Relaxed point defects in CsAlSi3As4 (P2)

Each is one defect in a periodic cell, named by the atoms that it adds and removes. Nearby atoms may have rearranged, and its site needn't be the most stable one. Unless it was free, the lattice is the bulk crystal's, which may come from another functional.

Al in place of one As atom (Al7As23Cs6Si18, charge -1, atomic moments summing to 0.2 μB), relaxed in r2SCAN:
54
Lattice="-7.5117 6.4887 0.0058 0.1004 0 -10.5755 -7.5117 -12.9775 0.0058" pbc="T T T"
Si -7.409 -12.938 -9.396
Si -9.3 -9.795 -9.385
Si -11.181 -6.474 -9.374
Si -7.418 -6.481 -9.368
Si -3.621 0.051 -9.388
Si -9.306 3.181 -9.355
Al -5.535 3.204 -9.372
Si -3.708 -6.418 -9.342
Si -9.31 -3.404 -9.257
Al -13.002 -3.299 -9.327
Al -5.537 -3.245 -9.33
Si -7.369 0.101 -9.348
Al -9.284 -1.125 -8.517
As -9.311 -7.614 -8.408
As -13.056 -7.523 -8.395
As -5.564 -7.528 -8.367
As -1.765 -1.1 -8.424
As -5.493 -0.969 -8.382
As -7.465 -10.832 -8.313
As -7.431 -4.399 -8.271
As -3.598 2.129 -8.283
As -7.45 2.215 -8.265
As -11.139 -4.459 -8.208
As -3.629 -4.322 -8.247
Cs -7.459 -12.825 -5.307
Cs -11.225 -8.75 -5.317
Cs -7.457 -6.343 -5.27
Cs -11.186 -2.274 -5.299
Cs -3.705 -2.27 -5.303
Cs -7.439 0.155 -5.291
As -7.446 -10.82 -2.283
As -11.31 -4.356 -2.306
As -3.835 -4.356 -2.323
As -7.471 -4.324 -2.256
As -3.819 2.115 -2.336
As -7.471 2.171 -2.314
As -13.133 -7.589 -2.193
As -5.632 -7.599 -2.186
As -9.394 -7.488 -2.2
As -5.638 -1.098 -2.194
As -1.877 -1.012 -2.209
As -9.394 -1.007 -2.111
Si -7.496 -12.93 -1.211
Al -9.406 -9.769 -1.244
Si -11.273 -6.436 -1.193
Si -7.499 -6.441 -1.184
Si -3.797 -6.415 -1.157
Si -13.116 -3.299 -1.194
Si -5.625 -3.282 -1.195
Al -1.901 -3.288 -1.228
Si -3.761 0.039 -1.21
Si -7.477 0.092 -1.161
Si -5.628 3.19 -1.235
Al -9.406 -3.299 -1.123

Si in place of one Cs atom (Al6As24Cs5Si19, charge +1), relaxed in r2SCAN:
54
Lattice="-7.5117 6.4887 0.0058 0.1004 0 -10.5755 -7.5117 -12.9775 0.0058" pbc="T T T"
Si -7.414 -6.434 -9.453
Si -3.635 -6.436 -9.477
Si -9.295 -3.308 -9.465
Si -7.413 0.035 -9.479
Si -9.269 -9.808 -9.363
Si -11.162 -6.438 -9.409
Al -13.051 -3.299 -9.355
Al -5.504 -3.294 -9.428
Si -3.64 0.059 -9.415
Si -9.299 3.194 -9.419
Al -5.522 3.212 -9.393
Si -7.423 -12.898 -9.03
As -9.289 -7.588 -8.463
As -5.517 -7.486 -8.476
As -9.29 -1.115 -8.501
As -5.529 -1.018 -8.473
As -7.462 -4.326 -8.377
As -1.842 -1.138 -8.362
As -7.465 2.136 -8.374
As -12.985 -7.529 -8.339
As -11.088 -4.363 -8.323
As -3.59 -4.377 -8.328
As -3.603 2.132 -8.302
As -7.46 -10.733 -8.131
Cs -7.469 -6.374 -5.389
Cs -11.258 -2.284 -5.403
Cs -7.409 0.032 -5.404
Cs -11.58 -8.578 -5.268
Cs -3.336 -2.149 -5.285
Si -14.971 -6.477 -3.653
As -11.316 -4.383 -2.409
As -7.437 -4.36 -2.379
As -3.811 -4.379 -2.43
As -7.467 2.116 -2.406
As -3.824 2.14 -2.412
As -5.641 -7.628 -2.267
As -9.398 -7.525 -2.276
As -5.589 -1.13 -2.278
As -9.381 -1.029 -2.311
As -7.475 -10.967 -2.112
As -13.275 -7.532 -1.959
As -1.736 -0.967 -2.025
Si -7.499 -6.45 -1.263
Si -3.749 -6.461 -1.297
Al -9.372 -3.292 -1.32
Si -5.6 -3.322 -1.288
Si -7.486 0.012 -1.297
Al -9.392 3.108 -1.281
Si -5.669 3.118 -1.268
Al -9.479 -9.756 -1.231
Si -11.227 -6.407 -1.229
Si -13.067 -3.316 -1.241
Si -3.787 0.09 -1.246
Si -7.51 -12.915 -0.772

Si in place of one Cs atom (Al6As24Cs5Si19, charge +3), relaxed in r2SCAN:
54
Lattice="-7.5117 6.4887 0.0058 0.1004 0 -10.5755 -7.5117 -12.9775 0.0058" pbc="T T T"
Si -7.403 -6.416 -9.455
Si -9.258 -3.286 -9.486
Si -11.134 0.042 -9.495
Si -7.418 0.009 -9.508
Si -11.149 -6.428 -9.398
Al -5.518 -3.286 -9.437
Si -1.811 -3.283 -9.416
Si -3.665 0.054 -9.409
Al -5.515 3.239 -9.384
Si -9.271 -9.779 -9.332
Al -13.039 -3.267 -9.35
Si -7.415 -12.908 -8.975
As -9.273 -7.563 -8.454
As -5.509 -7.466 -8.485
As -9.286 -1.11 -8.505
As -5.548 -1.019 -8.464
As -7.471 2.136 -8.474
As -3.61 -4.389 -8.357
As -11.064 -4.334 -8.383
As -7.46 -4.32 -8.366
As -1.852 -1.135 -8.385
As -12.968 -7.523 -8.335
As -3.605 2.137 -8.332
As -7.449 -10.729 -8.17
Cs -7.43 -6.36 -5.391
Cs -11.257 -2.317 -5.407
Cs -7.444 0.112 -5.441
Cs -11.44 -8.609 -5.277
Cs -3.434 -2.199 -5.318
Si -7.482 -12.945 -3.483
As -11.31 -4.39 -2.391
As -7.431 -4.368 -2.407
As -3.842 -4.394 -2.44
As -7.48 2.108 -2.372
As -3.821 2.136 -2.377
As -5.642 -7.631 -2.26
As -9.383 -7.518 -2.251
As -5.593 -1.146 -2.294
As -9.387 -1.039 -2.341
As -7.485 -10.939 -2.034
As -1.763 -0.997 -1.98
As -13.251 -7.557 -1.92
Si -3.744 -6.474 -1.311
Si -7.484 -6.436 -1.26
Si -13.05 -3.31 -1.251
Al -9.354 -3.291 -1.343
Si -5.614 -3.329 -1.292
Si -7.493 -0.022 -1.319
Al -9.425 3.077 -1.303
Si -5.679 3.104 -1.282
Al -9.498 -9.733 -1.207
Si -11.215 -6.408 -1.223
Si -3.812 0.073 -1.243
Si -7.513 -12.947 -0.758

Si in place of one Cs atom (Al6As24Cs5Si19, charge -1), relaxed in r2SCAN:
54
Lattice="-7.5117 6.4887 0.0058 0.1004 0 -10.5755 -7.5117 -12.9775 0.0058" pbc="T T T"
Si -7.388 -12.919 -9.411
Si -9.234 -9.758 -9.437
Si -11.115 -6.417 -9.379
Si -7.365 -6.391 -9.39
Si -9.259 -3.291 -9.396
Al -5.493 -3.245 -9.383
Si -11.114 0.083 -9.391
Si -7.408 0.087 -9.422
Si -3.629 0.1 -9.425
Si -9.262 3.213 -9.404
Al -5.492 3.231 -9.386
Al -12.983 -3.256 -9.265
As -1.772 -1.08 -8.457
As -9.234 -7.583 -8.424
As -13.021 -7.478 -8.398
As -5.477 -7.448 -8.39
As -9.264 -1.093 -8.431
As -5.513 -0.956 -8.425
As -7.448 -10.821 -8.311
As -7.421 -4.296 -8.282
As -3.558 -4.326 -8.295
As -7.434 2.184 -8.306
As -3.54 2.18 -8.314
As -11.042 -4.35 -8.235
Cs -11.249 -8.41 -5.318
Cs -7.056 -6.677 -5.292
Cs -3.815 -2.247 -5.326
Cs -7.793 0.034 -5.33
Cs -0.195 0.049 -5.348
Si -12.977 -4.214 -3.991
As -7.405 -4.291 -2.354
As -3.777 -4.313 -2.352
As -3.759 2.178 -2.386
As -7.332 -10.809 -2.283
As -7.416 2.198 -2.341
As -13.105 -7.565 -2.231
As -5.573 -7.538 -2.174
As -9.329 -7.417 -2.233
As -11.307 -4.294 -2.214
As -5.607 -1.045 -2.228
As -1.863 -0.982 -2.22
As -9.38 -0.936 -2.226
Al -9.351 -9.692 -1.31
Al -9.294 -3.182 -1.263
Al -9.362 3.234 -1.26
Si -14.976 -6.463 -1.208
Si -11.238 -6.451 -1.188
Si -7.445 -6.36 -1.19
Si -3.725 -6.365 -1.194
Si -5.584 -3.24 -1.249
Si -7.479 0.103 -1.233
Si -3.737 0.107 -1.243
Si -5.576 3.218 -1.248
Si -13.091 -3.185 -1.122

Si in place of one Cs atom (Al6As24Cs5Si19, charge -3), loosely relaxed in r2SCAN:
54
Lattice="-7.5117 6.4887 0.0058 0.1004 0 -10.5755 -7.5117 -12.9775 0.0058" pbc="T T T"
Si -7.421 -12.971 -9.394
Si -9.35 -9.782 -9.375
Si -11.126 -6.35 -9.401
Si -7.572 0.016 -9.389
Si -3.703 0.001 -9.398
Si -11.109 0.069 -9.351
Si -9.315 3.18 -9.367
Al -5.579 3.21 -9.394
Si -7.52 -6.447 -9.273
Al -13.049 -3.397 -9.311
Al -5.591 -3.267 -9.312
Si -9.494 -3.319 -9.173
As -5.529 -7.554 -8.529
As -13.021 -7.501 -8.421
As -1.799 -1.108 -8.425
As -5.607 -0.993 -8.376
As -7.542 -10.869 -8.314
As -9.368 -7.628 -8.33
As -3.633 -4.34 -8.258
As -3.655 2.099 -8.321
As -7.482 2.156 -8.297
As -7.547 -4.326 -8.228
As -9.69 -1.216 -7.974
As -11.258 -4.215 -7.895
Si -11.763 -1.91 -6.549
Cs -11.24 -8.902 -5.31
Cs -13.321 -5.164 -5.265
Cs -3.487 -2.104 -5.336
Cs -7.846 -0.009 -5.291
Cs -6.873 -6.294 -5.196
As -7.5 2.113 -2.363
As -7.486 -10.875 -2.251
As -13.165 -7.643 -2.267
As -9.319 -7.548 -2.252
As -11.281 -4.44 -2.309
As -3.847 -4.418 -2.314
As -3.835 2.075 -2.317
As -5.627 -1.178 -2.244
As -9.352 -1.102 -2.152
As -1.886 -1.043 -2.211
As -7.51 -4.391 -2.14
As -5.597 -7.668 -2.04
Si -5.678 3.156 -1.267
Al -9.424 -9.787 -1.231
Si -11.251 -6.563 -1.2
Si -13.097 -3.43 -1.169
Si -5.629 -3.333 -1.173
Si -11.19 0 -1.153
Si -7.456 0.036 -1.182
Si -3.788 -0.021 -1.217
Al -9.42 3.163 -1.239
Si -7.497 6.476 -1.214
Si -7.499 -6.514 -1.089
Al -9.464 -3.335 -1.052

Si in place of one Cs atom (Al6As24Cs5Si19, charge +2, atomic moments summing to 0.5 μB), relaxed in r2SCAN:
54
Lattice="-7.5117 6.4887 0.0058 0.1004 0 -10.5755 -7.5117 -12.9775 0.0058" pbc="T T T"
Si -7.401 -6.428 -9.456
Si -9.28 -3.3 -9.478
Si -11.148 0.045 -9.487
Si -7.418 0.022 -9.495
Si -11.152 -6.431 -9.402
Al -13.043 -3.283 -9.35
Al -5.513 -3.291 -9.436
Si -3.65 0.054 -9.41
Si -9.312 3.201 -9.413
Al -5.518 3.226 -9.385
Si -9.268 -9.79 -9.347
Si -7.42 -12.903 -9
As -9.275 -7.573 -8.456
As -5.513 -7.48 -8.469
As -9.293 -1.112 -8.509
As -5.54 -1.018 -8.47
As -7.462 -4.325 -8.376
As -1.847 -1.139 -8.367
As -7.469 2.135 -8.424
As -12.975 -7.525 -8.336
As -3.601 -4.385 -8.347
As -11.076 -4.349 -8.346
As -3.601 2.133 -8.318
As -7.454 -10.729 -8.149
Cs -7.429 -6.36 -5.395
Cs -11.253 -2.31 -5.408
Cs -7.444 0.095 -5.42
Cs -11.458 -8.6 -5.278
Cs -3.43 -2.174 -5.311
Si -7.48 -12.951 -3.563
As -11.315 -4.392 -2.401
As -7.437 -4.361 -2.394
As -3.824 -4.387 -2.437
As -7.472 2.113 -2.384
As -3.824 2.14 -2.393
As -5.642 -7.629 -2.257
As -9.393 -7.523 -2.268
As -5.593 -1.135 -2.285
As -9.381 -1.036 -2.335
As -7.48 -10.954 -2.064
As -1.75 -0.983 -1.999
As -13.263 -7.545 -1.945
Si -3.741 -6.47 -1.307
Si -7.497 -6.442 -1.264
Al -9.367 -3.291 -1.333
Si -5.607 -3.325 -1.294
Si -7.493 -0.006 -1.308
Al -9.409 3.091 -1.291
Si -5.673 3.114 -1.272
Al -9.49 -9.743 -1.217
Si -11.221 -6.411 -1.224
Si -13.055 -3.313 -1.242
Si -3.8 0.084 -1.243
Si -7.508 -12.935 -0.764

Si in place of one Cs atom (Al6As24Cs5Si19, charge -2, atomic moments summing to 0.3 μB), loosely relaxed in r2SCAN:
54
Lattice="-7.5117 6.4887 0.0058 0.1004 0 -10.5755 -7.5117 -12.9775 0.0058" pbc="T T T"
Si -9.329 -9.817 -9.368
Si -11.208 -6.534 -9.368
Si -11.134 0.049 -9.366
Si -7.521 -0.04 -9.398
Si -3.678 -0.021 -9.39
Si 0.086 -0.005 -9.39
Si -9.299 3.14 -9.379
Al -5.591 3.129 -9.381
Si -7.54 -6.418 -9.275
Al -13.06 -3.413 -9.332
Al -5.545 -3.26 -9.311
Si -9.434 -3.279 -9.197
As -5.553 -7.557 -8.554
As -13.079 -7.587 -8.377
As -1.784 -1.141 -8.434
As -5.575 -0.995 -8.371
As -7.526 -10.885 -8.282
As -9.36 -7.653 -8.324
As -3.618 -4.371 -8.251
As -7.488 2.091 -8.296
As -3.634 2.073 -8.311
As -11.178 -4.506 -8.195
As -7.509 -4.293 -8.226
As -9.77 -1.272 -7.941
Si -11.906 -1.691 -6.481
Cs -11.195 -8.981 -5.293
Cs -13.234 -5.163 -5.279
Cs -3.457 -2.172 -5.323
Cs -7.731 -0.024 -5.325
Cs -7.18 -6.241 -5.172
As -7.482 2.139 -2.377
As -7.493 -10.859 -2.273
As -3.849 -4.392 -2.31
As -3.832 2.078 -2.298
As -13.135 -7.609 -2.19
As -9.365 -7.506 -2.192
As -11.273 -4.362 -2.244
As -5.623 -1.151 -2.233
As -9.331 -1.027 -2.195
As -1.869 -1.036 -2.227
As -5.618 -7.617 -2.073
As -7.514 -4.346 -2.129
Si -7.509 -12.965 -1.203
Al -9.426 -9.782 -1.226
Si -11.262 -6.479 -1.177
Si -13.143 -3.361 -1.183
Si -5.622 -3.303 -1.168
Si -11.195 0.02 -1.176
Si -3.763 -0.019 -1.208
Si -7.436 0.074 -1.176
Al -9.407 3.175 -1.247
Si -5.668 3.158 -1.247
Si -7.507 -6.469 -1.088
Al -9.423 -3.219 -1.071

Si in place of one Cs atom (Al6As24Cs5Si19, charge -4, atomic moments summing to 0.4 μB), loosely relaxed in r2SCAN:
54
Lattice="-7.5117 6.4887 0.0058 0.1004 0 -10.5755 -7.5117 -12.9775 0.0058" pbc="T T T"
Si -7.764 -0.001 -9.477
Si -10.217 0.251 -9.505
Si -7.418 -12.97 -9.384
Si -9.352 -9.849 -9.354
Si -11.231 -6.591 -9.402
Al -5.613 3.122 -9.386
Si -7.598 -6.498 -9.28
Si -3.701 -0.071 -9.321
Si -9.276 3.194 -9.317
Al -5.578 -9.788 -9.243
Si -9.446 -3.275 -9.166
Al -5.526 -3.301 -9.25
As -5.489 -7.376 -8.796
As -13.106 -7.596 -8.383
As -1.746 -1.087 -8.404
As -5.603 -1.012 -8.366
As -7.538 -10.885 -8.266
As -9.417 -7.686 -8.332
As -11.206 -4.555 -8.252
As -7.484 2.08 -8.283
As -3.669 2.063 -8.309
As -7.546 -4.359 -8.248
As -3.554 -4.386 -8.224
As -10.014 -1.416 -7.786
Si -12.179 -1.891 -6.792
Cs -7.713 -0.074 -5.38
Cs -11.181 -8.95 -5.285
Cs -13.178 -5.111 -5.269
Cs -3.466 -2.017 -5.327
Cs -6.294 -5.762 -5.159
As -7.502 2.145 -2.427
As -7.514 -10.876 -2.264
As -3.852 -4.4 -2.279
As -9.41 -1.058 -2.277
As -3.846 2.042 -2.284
As -13.19 -7.64 -2.221
As -9.412 -7.531 -2.226
As -11.32 -4.375 -2.18
As -1.898 -1.068 -2.179
As -7.556 -4.359 -2.112
As -5.663 -1.161 -2.149
As -5.685 -7.64 -2.046
Si -5.696 3.131 -1.26
Al -9.448 -9.799 -1.219
Si -11.306 -6.527 -1.194
Si -0.024 -0.008 -1.2
Si -7.573 0.068 -1.222
Al -9.402 3.126 -1.187
Si -7.581 -6.496 -1.088
Si -13.195 -3.362 -1.118
Si -5.648 -3.343 -1.122
Si -11.208 -0.007 -1.116
Si -3.784 -0.047 -1.145
Al -9.45 -3.203 -1.049

Si in place of one Al atom (Al5As24Cs6Si19, charge -3), loosely relaxed in r2SCAN:
54
Lattice="-7.5117 6.4887 0.0058 0.1004 0 -10.5755 -7.5117 -12.9775 0.0058" pbc="T T T"
Si -12.061 -2.636 -9.807
Si -7.626 -6.364 -9.416
Si -11.044 -6.343 -9.446
Si -11.179 -0.128 -9.381
Si -7.39 0.02 -9.351
Si -7.398 -12.881 -9.343
Si -9.247 -9.84 -9.29
Si -9.244 -3.321 -9.3
Al -5.502 -3.327 -9.314
Si -3.616 0.031 -9.347
Si -9.289 3.174 -9.336
Al -5.479 3.248 -9.343
As -7.274 -10.753 -8.429
As -9.349 -7.616 -8.355
As -5.647 -7.522 -8.437
As -12.996 -7.449 -8.412
As -1.744 -1.12 -8.372
As -5.504 -1.035 -8.376
As -3.566 -4.433 -8.282
As -11.188 -4.26 -8.28
As -9.252 -1.102 -8.335
As -7.419 2.168 -8.29
As -7.416 -4.355 -8.187
As -3.592 2.094 -8.231
Cs -7.498 -12.634 -5.37
Cs -11.383 -8.797 -5.292
Cs -7.528 -6.423 -5.263
Cs -3.662 -2.374 -5.302
Cs -11.277 -2.198 -5.293
Cs -7.444 0.133 -5.27
As -11.33 -4.385 -2.368
As -3.819 -4.397 -2.278
As -7.502 -4.31 -2.299
As -7.467 2.114 -2.251
As -3.819 2.097 -2.295
As -7.475 -10.835 -2.181
As -13.197 -7.623 -2.219
As -9.433 -7.541 -2.21
As -5.68 -7.549 -2.209
As -9.397 -1.053 -2.161
As -1.89 -1.022 -2.195
As -5.64 -1.134 -2.142
Si -3.78 -6.523 -1.174
Si -11.255 -6.435 -1.201
Si -7.651 -6.38 -1.169
Si -13.091 -3.254 -1.248
Si -5.645 -3.336 -1.185
Al -1.899 -3.301 -1.211
Si -3.773 0.026 -1.169
Si 0.003 0.004 -1.17
Si -5.629 3.191 -1.211
Al -9.436 -9.777 -1.15
Al -9.456 -3.33 -1.14
Si -7.513 -0.007 -1.145

Si in place of one As atom (Al6As23Cs6Si19, charge +1), loosely relaxed in r2SCAN:
54
Lattice="-7.5117 6.4887 0.0058 0.1004 0 -10.5755 -7.5117 -12.9775 0.0058" pbc="T T T"
Si -3.741 -6.42 -9.473
Si -7.324 0.066 -9.498
Si -7.411 -12.948 -9.375
Si -9.3 -9.81 -9.35
Si -3.627 0.029 -9.401
Si -9.292 3.157 -9.42
Al -5.524 3.17 -9.366
Si -11.172 -6.523 -9.319
Si -7.421 -6.506 -9.33
Al -13.071 -3.282 -9.288
Al -5.46 -3.283 -9.342
Si -9.291 -1.174 -9.157
Si -9.298 -3.407 -9.015
As -1.773 -1.145 -8.431
As -5.518 -1.009 -8.399
As -7.487 -10.857 -8.252
As -13.073 -7.554 -8.346
As -9.292 -7.636 -8.332
As -5.518 -7.505 -8.327
As -3.549 -4.41 -8.256
As -7.48 2.113 -8.319
As -3.599 2.089 -8.267
As -11.2 -4.46 -8.179
As -7.357 -4.403 -8.241
Cs -7.483 -12.863 -5.27
Cs -11.227 -8.809 -5.274
Cs -3.657 -2.225 -5.346
Cs -7.472 0.12 -5.338
Cs -7.515 -6.271 -5.192
Cs -11.308 -2.379 -5.225
As -3.847 -4.317 -2.395
As -7.432 2.23 -2.374
As -7.442 -10.811 -2.275
As -3.798 2.135 -2.323
As -13.115 -7.55 -2.171
As -5.683 -7.586 -2.178
As -9.407 -7.473 -2.16
As -5.6 -1.095 -2.23
As -9.396 -0.96 -2.176
As -1.861 -0.981 -2.216
As -11.271 -4.289 -2.102
As -7.522 -4.274 -2.105
Si -3.821 -6.375 -1.278
Al -1.892 -3.27 -1.292
Si -7.445 0.135 -1.299
Si -7.487 -12.916 -1.187
Al -9.393 -9.761 -1.214
Si -5.598 -3.258 -1.202
Si -3.746 0.057 -1.217
Si -5.602 3.219 -1.232
Si -5.654 -9.755 -1.147
Si -11.27 -6.438 -1.121
Si -7.528 -6.437 -1.134
Al -9.398 -3.136 -1.006

As in place of one Cs atom (Al6As25Cs5Si18, charge +2), relaxed in r2SCAN:
54
Lattice="-7.5117 6.4887 0.0058 0.1004 0 -10.5755 -7.5117 -12.9775 0.0058" pbc="T T T"
Si -9.383 -3.345 -9.459
Si -1.835 -3.307 -9.468
Si -7.441 0.005 -9.535
Si -3.673 -0.007 -9.49
Al -5.568 3.248 -9.531
Si -9.223 -9.846 -9.447
Si -7.438 -6.461 -9.401
Si -3.671 -6.444 -9.448
Al -5.515 -3.299 -9.436
Si -11.166 -6.511 -9.202
Si 0.019 0.015 -9.183
Al -5.586 -9.777 -9.08
As -9.319 -1.137 -8.532
As -5.566 -1.02 -8.49
As -7.472 2.128 -8.491
As -3.637 2.133 -8.529
As -9.251 -7.688 -8.397
As -7.505 -4.32 -8.421
As -1.88 -1.165 -8.383
As -13.094 -7.583 -8.33
As -5.538 -7.429 -8.343
As -3.604 -4.388 -8.318
As -11.083 -4.398 -8.194
As -7.563 -10.86 -8.119
Cs -7.491 0.116 -5.469
Cs -11.434 -8.882 -5.402
Cs -7.493 -6.286 -5.375
Cs -11.267 -2.274 -5.314
Cs -3.491 -2.155 -5.338
As -13.201 -5.461 -3.638
As -3.826 2.04 -2.472
As -7.458 -4.392 -2.364
As -3.851 -4.408 -2.444
As -7.534 2.108 -2.445
As -5.642 -1.161 -2.328
As -9.437 -1.01 -2.33
As -1.835 -1.004 -2.261
As -5.682 -7.664 -2.175
As -9.468 -7.455 -2.247
As -7.374 -10.92 -2.04
As -11.492 -4.421 -2.035
As -13.189 -7.485 -1.942
Al -9.525 -9.745 -1.352
Si -5.668 3.094 -1.443
Si -3.792 -6.453 -1.265
Si -5.618 -3.326 -1.298
Al -1.939 -3.309 -1.326
Al -9.321 -3.238 -1.346
Si -7.506 0.001 -1.34
Si -3.788 -0.032 -1.297
Si -7.534 -6.459 -1.213
Si -11.23 -6.52 -0.966
Si -0.126 -0.034 -0.952
Si -5.681 -9.693 -0.921

As in place of one Cs atom (Al6As25Cs5Si18, charge -2), loosely relaxed in r2SCAN:
54
Lattice="-7.5117 6.4887 0.0058 0.1004 0 -10.5755 -7.5117 -12.9775 0.0058" pbc="T T T"
Si -9.3 -9.87 -9.395
Si -11.184 -6.562 -9.385
Si -7.436 -6.529 -9.372
Si -9.298 -3.396 -9.37
Si -7.413 -0.064 -9.395
Si -11.156 -0.011 -9.366
Si -3.662 -0.047 -9.415
Si -9.32 3.051 -9.403
Al -5.562 3.138 -9.395
Si -7.414 6.452 -9.448
Al -13.061 -3.384 -9.316
Al -5.511 -3.384 -9.338
As -1.768 -1.224 -8.512
As -9.309 -7.69 -8.392
As -13.076 -7.589 -8.381
As -5.536 -7.577 -8.393
As -9.302 -1.203 -8.393
As -5.524 -1.105 -8.371
As -7.507 -10.949 -8.28
As -11.104 -4.482 -8.282
As -7.47 -4.429 -8.274
As -7.473 2.045 -8.313
As -3.631 2.057 -8.33
As -3.594 -4.444 -8.21
Cs -2.438 0.131 -5.382
Cs -11.257 -8.653 -5.291
Cs -7.432 -6.629 -5.26
Cs -11.636 -2.679 -5.278
Cs -7.552 -0.073 -5.308
As -7.453 -10.476 -4.618
As -3.834 -4.448 -2.377
As -7.484 -10.811 -2.273
As -11.336 -4.458 -2.278
As -7.461 -4.431 -2.285
As -7.475 2.034 -2.321
As -3.845 2.037 -2.334
As -13.145 -7.68 -2.247
As -5.617 -7.665 -2.154
As -9.417 -7.543 -2.196
As -5.632 -1.212 -2.214
As -9.42 -1.102 -2.19
As -1.888 -1.131 -2.187
Al -9.422 3.079 -1.256
Si -7.497 6.446 -1.265
Al -9.462 -9.809 -1.249
Si -11.308 -6.536 -1.183
Si -7.507 -6.523 -1.183
Si -3.765 -6.489 -1.185
Si -13.113 -3.359 -1.172
Al -9.404 -3.375 -1.221
Si -5.612 -3.396 -1.212
Si -7.502 -0.062 -1.21
Si -3.77 -0.053 -1.221
Si -5.661 3.114 -1.247

As in place of one Cs atom (Al6As25Cs5Si18, charge -4), loosely relaxed in r2SCAN:
54
Lattice="-7.5117 6.4887 0.0058 0.1004 0 -10.5755 -7.5117 -12.9775 0.0058" pbc="T T T"
Si -9.289 -9.654 -9.362
Si -7.386 -6.35 -9.409
Si -11.165 -6.342 -9.411
Si -3.585 -6.347 -9.381
Si -9.295 -3.197 -9.395
Al -5.489 -3.116 -9.364
Si -3.629 0.097 -9.404
Si -7.454 0.274 -9.423
Si -7.388 -12.855 -9.274
Al -12.982 -3.186 -9.339
Si -9.2 3.308 -9.249
Al -5.557 3.327 -9.242
As -9.269 -7.458 -8.401
As -5.493 -7.396 -8.41
As -9.247 -1.02 -8.414
As -5.557 -0.862 -8.39
As -7.447 -10.69 -8.308
As -11.066 -4.269 -8.259
As -3.58 -4.259 -8.282
As -7.436 -4.234 -8.349
As -1.758 -0.97 -8.268
As -3.577 2.208 -8.318
As -13.053 -7.414 -8.174
As -7.43 2.472 -7.914
As -7.262 4.274 -6.106
Cs -11.303 -8.923 -5.281
Cs -7.193 -6.279 -5.33
Cs -13.524 -5.404 -5.261
Cs -3.246 -2.099 -5.282
Cs -7.589 0.268 -5.301
As -11.291 -4.252 -2.385
As -9.336 -7.41 -2.274
As -7.398 -4.253 -2.289
As -3.722 -4.257 -2.27
As -5.542 -1.042 -2.306
As -9.374 -0.923 -2.263
As -7.406 2.201 -2.252
As -3.797 2.219 -2.251
As -7.443 -10.756 -2.195
As -5.572 -7.51 -2.196
As -13.088 -7.505 -2.139
As -1.794 -0.915 -2.15
Al -9.373 -3.18 -1.268
Al -9.383 -9.649 -1.212
Si -7.458 -6.371 -1.223
Si -3.695 -6.357 -1.198
Si -11.186 -6.317 -1.202
Si -13.072 -3.211 -1.204
Si -5.554 -3.181 -1.23
Si -7.436 0.043 -1.197
Si -3.73 0.105 -1.195
Si -7.433 -12.861 -1.095
Al -9.3 3.296 -1.117
Si -5.613 3.279 -1.123

As in place of one Cs atom (Al6As25Cs5Si18, charge +1, atomic moments summing to 0.5 μB), relaxed in r2SCAN:
54
Lattice="-7.5117 6.4887 0.0058 0.1004 0 -10.5755 -7.5117 -12.9775 0.0058" pbc="T T T"
Si -9.378 -3.356 -9.454
Si -7.437 -0.004 -9.482
Si -3.661 -0.007 -9.459
Si -9.253 -9.867 -9.449
Si -7.458 -6.475 -9.403
Si -3.675 -6.456 -9.422
Al -5.53 -3.316 -9.415
Si -9.339 3.157 -9.445
Al -5.56 3.179 -9.436
Si -11.201 -6.535 -9.303
Si 0.062 -0.015 -9.295
Al -5.586 -9.786 -9.091
As -9.32 -1.156 -8.502
As -5.554 -1.04 -8.458
As -9.296 -7.693 -8.432
As -7.513 -4.343 -8.394
As -1.83 -1.169 -8.421
As -7.498 2.101 -8.407
As -3.614 2.099 -8.418
As -13.09 -7.589 -8.338
As -5.557 -7.442 -8.337
As -3.613 -4.394 -8.303
As -7.554 -10.907 -8.182
As -11.094 -4.437 -8.232
Cs -7.529 -6.366 -5.363
Cs -11.196 -2.175 -5.366
Cs -7.446 0.1 -5.4
Cs -11.527 -8.781 -5.34
Cs -3.421 -2.137 -5.345
As -13.21 -4.866 -3.84
As -7.47 -4.388 -2.361
As -3.853 -4.406 -2.416
As -3.848 2.042 -2.422
As -7.503 2.102 -2.384
As -9.456 -7.475 -2.255
As -5.641 -1.158 -2.285
As -9.433 -1.009 -2.292
As -1.857 -1.025 -2.258
As -13.187 -7.611 -2.161
As -5.675 -7.646 -2.168
As -7.367 -10.905 -2.062
As -11.501 -4.402 -2.066
Al -9.512 -9.76 -1.347
Al -9.351 -3.251 -1.334
Si -5.631 -3.331 -1.28
Al -1.926 -3.319 -1.311
Si -7.507 0.005 -1.292
Si -3.775 -0.026 -1.265
Si -5.658 3.105 -1.317
Si -7.545 -6.458 -1.214
Si -3.791 -6.45 -1.241
Si -11.324 -6.574 -1.092
Si -7.539 6.392 -1.077
Si -5.679 -9.683 -0.922
